Relaxed point defects in Ti3W (P21/m)

Each is one defect in a periodic cell, named by the atoms that it adds and removes. Nearby atoms may have rearranged, and its site needn't be the most stable one. Unless it was free, the lattice is the bulk crystal's, which may come from another functional.

One Ti vacancy (Ti47W16, net moment 0.1 μB), relaxed in r2SCAN:
63
Lattice="-3.5539 6.3303 -6.3824 -3.5539 -6.3303 -6.3824 -13.3035 0 0.018" pbc="T T T"
Ti -12.819 -0.821 -11.901
Ti -7.944 0.833 -10.59
Ti -14.699 0.806 -10.511
Ti -8.091 -2.224 -10.399
Ti -17.754 0.841 -10.363
Ti -11.068 -2.345 -10.313
Ti -10.966 0.704 -10.3
Ti -6.166 -0.813 -8.897
Ti -6.187 -3.95 -8.773
Ti -12.945 -0.779 -8.804
Ti -12.887 2.41 -8.845
Ti -9.347 2.392 -8.689
Ti -16.018 -3.874 -8.626
Ti -16.102 -0.816 -8.626
Ti -6.379 2.149 -8.606
Ti -15.997 2.305 -8.607
Ti -9.124 -0.488 -8.463
W -14.33 -2.351 -7.153
Ti -11.07 -2.357 -7.23
Ti -11.25 0.78 -7.154
W -4.448 0.795 -7.151
Ti -4.463 3.969 -7.245
W -14.343 -5.528 -7.137
Ti -11.15 -5.519 -7.128
W -7.686 -5.54 -7.08
W -7.7 -2.362 -7.141
W -14.354 0.805 -7.138
W -14.33 3.947 -7.129
Ti -11.14 3.892 -7.088
W -7.633 3.936 -7.075
Ti -4.807 -2.015 -6.838
W -7.05 0.2 -6.501
W -12.77 -3.952 -5.667
Ti -15.974 -3.836 -5.711
W -12.764 -0.803 -5.651
Ti -9.124 2.203 -5.737
Ti -15.918 5.516 -5.658
W -6.07 5.546 -5.68
W -6.083 -3.988 -5.642
Ti -15.872 -0.755 -5.613
W -12.782 2.366 -5.648
W -5.98 2.439 -5.56
W -12.733 5.543 -5.644
Ti -9.245 -3.925 -5.54
Ti -9.394 -0.802 -5.501
Ti -16.027 2.331 -5.521
Ti -7.229 -2.053 -4.253
Ti -4.714 0.413 -4.339
Ti -11.187 -2.425 -4.122
Ti -11.121 0.866 -4.13
Ti -14.146 3.943 -4.053
Ti -11.119 3.908 -4.127
Ti -4.338 -2.52 -3.98
Ti -14.205 -2.363 -3.957
Ti -14.149 0.776 -3.952
Ti -7.513 0.817 -3.892
Ti -2.805 -0.701 -2.459
Ti -9.303 -0.827 -2.437
Ti -5.617 2.257 -2.357
Ti -9.397 2.369 -2.397
Ti -12.339 -0.793 -2.269
Ti -5.763 -0.849 -2.144
Ti -0.938 0.764 -0.871

One W vacancy (Ti48W15, net moment 1.1 μB), relaxed in r2SCAN:
63
Lattice="-3.5539 6.3303 -6.3824 -3.5539 -6.3303 -6.3824 -13.3035 0 0.018" pbc="T T T"
Ti -12.843 -0.786 -11.959
Ti -7.989 0.732 -10.601
Ti -14.748 0.779 -10.501
Ti -17.76 -2.347 -10.318
Ti -17.791 0.769 -10.3
Ti -11.002 0.803 -10.325
Ti -12.937 -0.806 -8.812
Ti -12.946 2.354 -8.807
Ti -6.281 2.356 -8.758
Ti -9.296 -0.766 -8.665
Ti -15.937 2.409 -8.655
Ti -15.953 -3.963 -8.644
Ti -9.294 -3.954 -8.64
Ti -15.936 -0.842 -8.628
Ti -6.449 -0.556 -8.573
Ti -9.139 2.089 -8.505
Ti -4.539 -2.363 -7.178
Ti -11.119 -2.32 -7.17
Ti -11.233 0.784 -7.188
Ti -4.426 0.779 -7.204
Ti -11.1 3.88 -7.206
Ti -4.524 3.912 -7.176
W -7.724 3.986 -7.153
W -14.329 -5.545 -7.116
Ti -11.153 -5.548 -7.145
W -7.687 -5.55 -7.104
W -14.325 -2.389 -7.1
W -7.667 -2.414 -7.105
W -14.343 0.776 -7.105
W -14.322 3.945 -7.119
Ti -9.08 -0.586 -5.81
W -6.25 2.282 -5.798
W -6.08 -3.982 -5.662
W -6.097 5.495 -5.666
W -12.742 -3.96 -5.639
Ti -9.275 -3.98 -5.558
Ti -15.923 -3.946 -5.608
Ti -15.959 -0.818 -5.551
W -12.761 -0.796 -5.635
W -6.11 -0.823 -5.644
Ti -15.92 2.361 -5.598
W -12.76 2.374 -5.634
Ti -9.239 2.381 -5.604
Ti -15.913 5.495 -5.647
W -12.765 5.528 -5.644
Ti -11.073 -2.311 -4.169
Ti -11.061 0.766 -4.17
Ti -4.558 0.843 -4.182
Ti -4.547 -2.479 -4.063
Ti -11.152 3.925 -4.144
Ti -4.458 3.981 -4.102
Ti -14.153 -2.402 -3.96
Ti -7.527 -2.403 -3.983
Ti -14.153 0.791 -3.96
Ti -7.474 3.922 -3.993
Ti -7.512 0.769 -3.906
Ti -9.36 -0.818 -2.383
Ti -2.732 -0.79 -2.442
Ti -2.758 2.327 -2.436
Ti -9.355 2.381 -2.404
Ti -12.371 -0.799 -2.279
Ti -5.72 -0.769 -2.281
Ti -0.951 0.758 -0.849

Cu in place of one Ti atom (CuTi47W16, net moment 3 μB), relaxed in r2SCAN:
64
Lattice="-3.5539 6.3303 -6.3824 -3.5539 -6.3303 -6.3824 -13.3035 0 0.018" pbc="T T T"
Ti -19.488 -0.796 -11.927
Ti -14.672 0.791 -10.499
Cu -7.912 0.791 -10.473
Ti -11.032 -2.348 -10.368
Ti -17.714 -2.362 -10.333
Ti -17.677 0.791 -10.32
Ti -11.041 0.791 -10.345
Ti -6.29 -3.945 -8.784
Ti -12.901 -0.78 -8.785
Ti -6.265 -0.746 -8.81
Ti -6.265 2.328 -8.81
Ti -12.901 2.362 -8.785
Ti -9.277 -0.79 -8.674
Ti -9.277 2.372 -8.674
Ti -15.931 -3.964 -8.6
Ti -9.288 -3.964 -8.638
Ti -15.913 -0.793 -8.62
Ti -15.913 2.375 -8.62
Ti -11.154 -5.539 -7.15
Ti -11.145 -2.37 -7.16
Ti -4.511 -2.376 -7.169
Ti -11.137 0.791 -7.167
Ti -4.5 0.791 -7.214
Ti -11.145 3.952 -7.16
Ti -4.511 3.958 -7.169
W -14.343 -5.539 -7.072
W -7.658 -5.539 -7.099
W -14.326 -2.376 -7.085
W -7.684 -2.358 -7.137
W -14.32 0.791 -7.089
W -7.692 0.791 -7.11
W -7.684 3.94 -7.137
W -14.326 3.959 -7.085
W -6.098 -0.792 -5.667
W -6.098 2.374 -5.667
W -12.745 -3.956 -5.628
Ti -9.25 -3.959 -5.584
W -6.069 -3.96 -5.647
Ti -15.922 -0.81 -5.575
W -12.742 -0.792 -5.629
Ti -9.277 -0.799 -5.591
Ti -15.922 2.392 -5.575
W -12.742 2.374 -5.629
Ti -9.277 2.381 -5.591
W -12.745 5.538 -5.628
Ti -9.25 5.542 -5.584
W -6.069 5.543 -5.647
Ti -15.935 -3.952 -5.544
Ti -11.135 -2.367 -4.104
Ti -4.499 -2.341 -4.138
Ti -11.131 0.791 -4.108
Ti -4.48 0.791 -4.127
Ti -11.135 3.95 -4.104
Ti -4.499 3.923 -4.138
Ti -14.16 -2.385 -3.95
Ti -7.478 -2.4 -3.985
Ti -7.498 0.791 -3.968
Ti -14.151 0.791 -3.942
Ti -9.367 -0.792 -2.392
Ti -2.736 -0.803 -2.401
Ti -9.367 2.375 -2.392
Ti -5.734 -0.783 -2.256
Ti -12.377 -0.783 -2.218
Ti -0.939 0.791 -0.807

Cu in place of one W atom (CuTi48W15, net moment 0.6 μB), relaxed in r2SCAN:
64
Lattice="-3.5539 6.3303 -6.3824 -3.5539 -6.3303 -6.3824 -13.3035 0 0.018" pbc="T T T"
Ti -14.689 0.791 -10.507
Ti -8 0.791 -10.535
Ti -17.703 -2.358 -10.335
Ti -11.025 -2.361 -10.343
Ti -17.71 0.791 -10.331
Ti -11.037 0.791 -10.345
Ti -6.273 -3.928 -8.77
Ti -12.939 -0.789 -8.789
Ti -6.248 -0.791 -8.806
Ti -12.939 2.372 -8.789
Ti -6.248 2.374 -8.806
Ti -15.929 -3.954 -8.629
Ti -9.259 -3.926 -8.643
Ti -15.939 -0.796 -8.618
Ti -9.284 -0.711 -8.628
Ti -9.284 2.294 -8.628
Ti -15.939 2.378 -8.618
Ti -11.132 -2.346 -7.163
Ti -11.215 0.791 -7.165
Ti -11.132 3.928 -7.163
W -14.31 -5.539 -7.119
W -7.689 -5.539 -7.123
W -14.328 -2.379 -7.106
Ti -4.507 -2.359 -7.141
W -7.671 -2.326 -7.104
W -14.348 0.791 -7.094
Cu -7.646 0.791 -7.098
Ti -4.498 0.791 -7.149
W -7.671 3.909 -7.104
Ti -4.507 3.942 -7.141
W -14.328 3.962 -7.106
W -12.737 -3.96 -5.655
W -12.737 5.542 -5.655
Ti -15.906 -3.96 -5.577
W -6.096 -3.952 -5.649
Ti -9.262 -3.931 -5.604
Ti -15.939 -0.798 -5.556
W -12.76 -0.796 -5.634
Ti -9.292 -0.807 -5.576
W -6.06 -0.812 -5.613
Ti -15.939 2.381 -5.556
W -12.76 2.378 -5.634
Ti -9.292 2.389 -5.576
W -6.06 2.394 -5.613
Ti -15.906 5.542 -5.577
Ti -9.262 5.513 -5.604
W -6.096 5.534 -5.649
Ti -11.129 -2.38 -4.126
Ti -4.469 -2.444 -4.09
Ti -11.122 0.791 -4.14
Ti -4.49 0.791 -4.113
Ti -11.129 3.963 -4.126
Ti -4.469 4.027 -4.09
Ti -14.149 -2.39 -3.952
Ti -7.471 -2.387 -3.961
Ti -7.471 0.791 -3.988
Ti -14.156 0.791 -3.949
Ti -9.347 -0.789 -2.43
Ti -2.719 -0.82 -2.387
Ti -9.347 2.371 -2.43
Ti -5.705 -0.822 -2.261
Ti -12.375 -0.794 -2.246
Ti -7.582 0.791 -0.805
Ti -0.949 0.791 -0.797

One interstitial O atom (OTi36W12, net moment 0.6 μB), relaxed in r2SCAN with the lattice free:
49
Lattice="-6.6756 -6.3389 0.0091 3.1063 -6.3352 -6.3939 3.5605 -6.3331 6.3821" pbc="T T T"
Ti 2.162 -5.551 -4.173
Ti 2.152 -8.727 -4.148
Ti -0.84 -11.882 -3.994
Ti -0.859 -8.704 -4.008
Ti -2.759 -13.453 -2.43
Ti -2.723 -10.289 -2.43
Ti 3.889 -10.319 -2.44
Ti -2.734 -7.127 -2.441
Ti 0.917 -13.397 -2.261
Ti 0.911 -10.307 -2.266
Ti 0.936 -7.124 -2.267
Ti 0.969 -3.959 -2.285
Ti -0.952 -15.064 -0.867
W 2.526 -15.049 -0.772
Ti -0.949 -11.88 -0.804
W 2.532 -11.881 -0.757
Ti 5.701 -11.892 -0.829
Ti -0.974 -8.693 -0.83
W 2.536 -8.713 -0.774
W -4.106 -5.547 -0.754
Ti -0.941 -5.545 -0.835
W 2.526 -5.545 -0.753
Ti -0.946 -2.381 -0.783
W -4.139 -8.713 -0.749
Ti 0.949 -16.667 0.744
W -2.528 -13.457 0.687
W 4.121 -13.47 0.696
Ti 0.952 -13.433 0.741
W -2.571 -10.296 0.705
W 4.151 -10.301 0.681
W -2.576 -7.128 0.708
W -2.552 -3.967 0.704
Ti 0.959 -10.213 0.836
Ti -5.742 -7.152 0.795
Ti 0.957 -7.197 0.818
Ti 0.934 -3.966 0.758
Ti -0.889 -15.036 2.208
Ti -0.948 -11.898 2.228
Ti -0.966 -5.522 2.226
Ti -1.119 -8.714 2.285
O 0.894 -8.702 2.349
Ti 2.75 -11.909 2.371
Ti -4.034 -8.742 2.425
Ti 2.9 -8.701 2.394
Ti 2.733 -5.493 2.391
Ti 0.844 -10.194 3.873
Ti 0.825 -7.229 3.879
Ti -2.164 -13.459 4.117
Ti -2.176 -10.375 4.155
